Relaxed crystal structures

Sr2GdTaO6 (P21/c), relaxed in r2SCAN:
{"group": "P2_1/c", "cell": {"a": 5.831, "b": 5.932, "c": 10.119, "beta": 124.95}, "sites": [["Sr", "4e", 0.259, 0.0398, 0.7494], ["Gd", "2a", 0, 0, 0], ["Ta", "2d", 0.5, 0, 0.5], ["O", "4e", 0.1819, 0.0278, 0.2679], ["O", "4e", 0.2697, 0.6929, 0.0434], ["O", "4e", 0.3588, 0.2261, 0.0484]]}

BaCaGdBiO6 (P-1), relaxed in r2SCAN:
{"group": "P-1", "cell": {"a": 5.959, "b": 5.993, "c": 8.544, "alpha": 89.87, "beta": 89.92, "gamma": 90.18}, "sites": [["Ba", "2i", 0.0087, 0.5252, 0.25], ["Ca", "2i", 0.5058, 0.0283, 0.248], ["Gd", "1a", 0, 0, 0], ["Gd", "1h", 0.5, 0.5, 0.5], ["Bi", "1b", 0, 0, 0.5], ["Bi", "1e", 0.5, 0.5, 0], ["O", "2i", 0.0967, -0.0156, 0.7396], ["O", "2i", 0.1904, 0.2902, 0.4811], ["O", "2i", 0.2091, 0.3083, 0.015], ["O", "2i", 0.2928, 0.8157, 0.4388], ["O", "2i", 0.3188, 0.7953, 0.0581], ["O", "2i", 0.4476, 0.573, 0.76]]}

GdBO3 (C2/c), relaxed in r2SCAN:
{"group": "C2/c", "cell": {"a": 11.48, "b": 6.638, "c": 9.675, "beta": 112.89}, "sites": [["Gd", "4c", 0.25, 0.25, 0], ["Gd", "8f", 0.0858, 0.2433, 0.4993], ["B", "4e", 0, 0.8208, 0.25], ["B", "8f", 0.1185, 0.4637, 0.247], ["O", "4e", 0, 0.3692, 0.25], ["O", "8f", 0.0475, 0.0691, 0.8898], ["O", "8f", 0.1062, 0.3105, 0.7479], ["O", "8f", 0.1257, 0.409, 0.1058], ["O", "8f", 0.2205, 0.409, 0.3868]]}

GdB3O6 (C2/c), relaxed in r2SCAN:
{"group": "C2/c", "cell": {"a": 9.686, "b": 8.031, "c": 6.251, "beta": 126.31}, "sites": [["Gd", "4e", 0, 0.2021, 0.25], ["B", "4e", 0, 0.7794, 0.25], ["B", "8f", 0.2255, 0.4354, 0.0879], ["O", "8f", 0.1014, 0.3136, -0.0048], ["O", "8f", 0.1048, 0.1106, 0.7079], ["O", "8f", 0.2009, 0.408, 0.5046]]}
